Relaxed structures: I41md NbAs(001) on Fm-3m Li3Sb(100)

9 cells of NbAs(001) on 5 of Li3Sb(100), with [100] along [01-3]; the film is strained by −0.4% and −0.4% in the plane and +0.6% along its normal. The learned potential PET-MAD placed the film on the substrate, for up to three pairs of terminations. DFT then relaxed up to 6 Å on each side of the interface, with the rest of the substrate held and the rest of the film rigid, and the same atoms of each slab alone.

The interface (36 As, 105 Li, 36 Nb and 35 Sb atoms), relaxed in r2SCAN+rVV10:
212
Lattice="4.6144 9.2287 0 -9.2287 4.6144 0 0 0 48" pbc="T T F"
Li 0.005 2.277 7.389
Li -4.61 6.891 7.389
Li 0.005 6.891 7.389
Li -4.61 11.506 7.389
Li 0.005 11.506 7.389
Sb -2.305 2.324 8.77
Sb -6.919 6.938 8.77
Sb -2.305 6.938 8.77
Sb 2.309 6.938 8.77
Sb -2.305 11.552 8.77
Li -4.61 4.6 9.078
Li 0.004 4.6 9.078
Li -4.61 9.214 9.078
Li 0.004 9.214 9.078
Li -4.61 13.829 9.078
Li -6.918 4.622 10.425
Li -2.304 4.622 10.425
Li 2.311 4.622 10.425
Li -2.304 9.237 10.425
Li 2.311 9.237 10.425
Li 0.002 2.304 10.464
Li -4.612 6.919 10.464
Li 0.002 6.919 10.464
Li -4.612 11.533 10.464
Li 0.002 11.533 10.464
Li -2.305 2.307 12.046
Li -6.92 6.921 12.046
Li -2.305 6.921 12.046
Li 2.309 6.921 12.046
Li -2.305 11.536 12.046
Sb -0.002 0 12.069
Sb -4.617 4.614 12.069
Sb -0.002 4.614 12.069
Sb -4.617 9.229 12.069
Sb -0.002 9.229 12.069
Li -4.614 2.307 13.654
Li 0 2.307 13.654
Li -6.921 4.614 13.654
Li -2.307 4.614 13.654
Li 2.307 4.614 13.654
Li -4.614 6.921 13.654
Li 0 6.922 13.654
Li -2.307 9.229 13.654
Li 2.307 9.229 13.654
Li -4.614 11.536 13.654
Li 0 0 15.286
Sb -2.307 2.307 15.286
Li -4.614 4.614 15.286
Li 0 4.614 15.286
Sb -6.921 6.921 15.286
Sb -2.307 6.922 15.286
Sb 2.307 6.922 15.286
Li -4.614 9.229 15.286
Li 0 9.229 15.286
Sb -2.307 11.536 15.286
Li -4.614 2.307 16.917
Li 0 2.307 16.917
Li -6.921 4.614 16.917
Li -2.307 4.614 16.917
Li 2.307 4.614 16.917
Li -4.614 6.921 16.917
Li 0 6.922 16.917
Li -2.307 9.229 16.917
Li 2.307 9.229 16.917
Li -4.614 11.536 16.917
Sb 0 0 18.548
Li -2.307 2.307 18.548
Sb -4.614 4.614 18.548
Sb 0 4.614 18.548
Li -6.921 6.921 18.548
Li -2.307 6.922 18.548
Li 2.307 6.922 18.548
Sb -4.614 9.229 18.548
Sb 0 9.229 18.548
Li -2.307 11.536 18.548
Li -4.614 2.307 20.18
Li 0 2.307 20.18
Li -6.921 4.614 20.18
Li -2.307 4.614 20.18
Li 2.307 4.614 20.18
Li -4.614 6.921 20.18
Li 0 6.922 20.18
Li -2.307 9.229 20.18
Li 2.307 9.229 20.18
Li -4.614 11.536 20.18
Li 0 0 21.811
Sb -2.307 2.307 21.811
Li -4.614 4.614 21.811
Li 0 4.614 21.811
Sb -6.921 6.921 21.811
Sb -2.307 6.922 21.811
Sb 2.307 6.922 21.811
Li -4.614 9.229 21.811
Li 0 9.229 21.811
Sb -2.307 11.536 21.811
Li -4.614 2.307 23.443
Li 0 2.307 23.443
Li -6.921 4.614 23.443
Li -2.307 4.614 23.443
Li 2.307 4.614 23.443
Li -4.614 6.921 23.443
Li 0 6.922 23.443
Li -2.307 9.229 23.443
Li 2.307 9.229 23.443
Li -4.614 11.536 23.443
Li -2.294 2.271 25.02
Li 2.289 6.856 24.959
Sb -4.614 13.803 25.002
Sb 0.038 4.644 25.081
Sb -4.62 4.665 25.086
Li -2.253 6.882 25.073
Li -6.949 7.013 25.091
Sb 0.078 9.165 25.107
Sb -4.662 9.299 25.069
Li -2.437 11.505 25.068
Li -4.592 2.343 26.542
Li -0.043 2.287 26.636
Li -2.324 9.175 26.646
Li -7.098 4.56 26.673
Li -2.209 4.639 26.713
Li -4.685 7.117 26.718
Li 2.558 9.133 26.714
Li 0.042 6.744 27.015
Li -6.855 9.311 27.033
Li -4.658 11.566 26.975
Li 0.406 9.412 27.936
Li -4.756 4.657 27.977
Sb -2.295 2.273 28.287
Sb -7.135 6.854 28.322
Sb -2.399 7.014 28.346
Sb -2.177 11.345 28.261
Sb 2.251 7.008 28.958
Li -0.385 0.679 29.112
Li 0.129 3.883 29.096
Li -3.942 9.563 29.214
Li -6.988 4.295 29.506
Li -2.59 4.834 29.505
Li -4.965 6.897 29.525
Li -1.242 8.921 29.516
Li -4.45 2.45 29.558
Nb -0.138 6.234 30.902
Nb 1.462 9.224 30.928
Nb -6.394 9.317 30.918
Nb -4.805 12.291 30.988
Nb -1.709 3.022 31.134
Nb -7.836 6.216 31.129
Nb -3.158 7.68 31.248
Nb -1.78 10.835 31.236
Nb -4.776 4.663 31.418
As 0.577 3.926 31.913
As -0.893 0.738 31.952
As -4.005 2.262 32.005
As -7.171 3.915 32.014
As -2.358 5.351 31.994
As -5.562 7.049 31.978
As 2.129 6.952 32.045
As -0.825 8.507 31.967
As -4.097 10.003 31.954
Nb -0.154 2.338 33.928
Nb -3.233 3.865 33.967
Nb -6.303 5.421 33.971
Nb 1.367 5.4 33.957
Nb -1.672 6.955 33.958
Nb -4.78 8.501 33.975
Nb 2.928 8.49 33.968
Nb -0.152 10.01 33.979
Nb -3.261 11.554 33.968
As -2.454 1.565 34.942
As -5.552 3.096 34.949
As -0.926 4.635 34.943
As -8.615 4.65 34.946
As -3.991 6.19 34.946
As -7.088 7.719 34.942
As -2.466 9.253 34.941
As 0.62 7.712 34.957
As -5.554 10.794 34.957
Nb -0.926 0.796 36.911
Nb -4.002 2.334 36.911
Nb -7.079 3.873 36.911
Nb 0.612 3.873 36.911
Nb -2.464 5.411 36.911
Nb -5.54 6.949 36.911
Nb 2.15 6.949 36.911
Nb -0.926 8.487 36.911
Nb -4.002 10.025 36.911
As -1.696 3.103 37.892
As -4.773 4.641 37.892
As -7.849 6.179 37.892
As -0.158 6.179 37.892
As -3.234 7.717 37.892
As -6.311 9.255 37.892
As 1.38 9.255 37.892
As -1.696 10.794 37.892
As -4.773 12.332 37.892
Nb -2.468 1.57 39.892
Nb -5.545 3.108 39.892
Nb -8.621 4.646 39.892
Nb -0.93 4.646 39.892
Nb -4.006 6.184 39.892
Nb -7.083 7.722 39.892
Nb 0.608 7.722 39.892
Nb -2.468 9.26 39.892
Nb -5.545 10.798 39.892
As -0.163 2.339 40.829
As -3.239 3.877 40.829
As -6.315 5.415 40.829
As 1.375 5.415 40.829
As -1.701 6.953 40.829
As -4.777 8.491 40.829
As 2.913 8.491 40.829
As -0.163 10.029 40.829
As -3.239 11.567 40.829

The strained slab of I41md NbAs(001) alone (36 As and 36 Nb atoms), relaxed in r2SCAN+rVV10:
72
Lattice="4.6144 9.2287 0 -9.2287 4.6144 0 0 0 23.04" pbc="T T F"
Nb -7.837 6.181 6.593
Nb -6.296 9.261 6.594
Nb -4.761 12.333 6.595
Nb -1.609 3.069 6.892
Nb -4.858 4.692 6.884
Nb -0.071 6.145 6.892
Nb -3.32 7.77 6.882
Nb 1.468 9.22 6.89
Nb -1.783 10.846 6.883
As -4.002 2.341 7.203
As -2.464 5.42 7.203
As -0.926 8.495 7.206
As -0.814 0.748 7.553
As 0.726 3.824 7.551
As -7.181 3.932 7.569
As 2.263 6.901 7.556
As -5.643 7.008 7.567
As -4.104 10.084 7.571
Nb -3.228 3.878 9.367
Nb -1.69 6.954 9.368
Nb -0.152 10.031 9.368
Nb -0.143 2.336 9.518
Nb -6.314 5.421 9.525
Nb 1.395 5.411 9.519
Nb -4.776 8.496 9.526
Nb 2.933 8.488 9.519
Nb -3.237 11.573 9.526
As -2.478 1.581 10.453
As -5.514 3.099 10.454
As -8.613 4.648 10.499
As -0.941 4.657 10.453
As -3.976 6.175 10.453
As -7.075 7.724 10.499
As 0.598 7.733 10.453
As -2.438 9.251 10.454
As -5.537 10.8 10.5
Nb -0.921 0.802 12.441
Nb -3.997 2.34 12.441
Nb -7.073 3.879 12.441
Nb 0.617 3.879 12.441
Nb -2.459 5.417 12.441
Nb -5.535 6.955 12.441
Nb 2.155 6.955 12.441
Nb -0.921 8.493 12.441
Nb -3.997 10.031 12.441
As -1.691 3.109 13.422
As -4.767 4.647 13.422
As -7.843 6.185 13.422
As -0.153 6.185 13.422
As -3.229 7.723 13.422
As -6.305 9.261 13.422
As 1.385 9.261 13.422
As -1.691 10.8 13.422
As -4.767 12.338 13.422
Nb -2.463 1.576 15.422
Nb -5.539 3.114 15.422
Nb -8.615 4.652 15.422
Nb -0.925 4.652 15.422
Nb -4.001 6.19 15.422
Nb -7.077 7.728 15.422
Nb 0.613 7.728 15.422
Nb -2.463 9.266 15.422
Nb -5.539 10.804 15.422
As -0.157 2.345 16.359
As -3.234 3.883 16.359
As -6.31 5.421 16.359
As 1.381 5.421 16.359
As -1.695 6.959 16.359
As -4.772 8.497 16.359
As 2.919 8.497 16.359
As -0.157 10.035 16.359
As -3.234 11.573 16.359
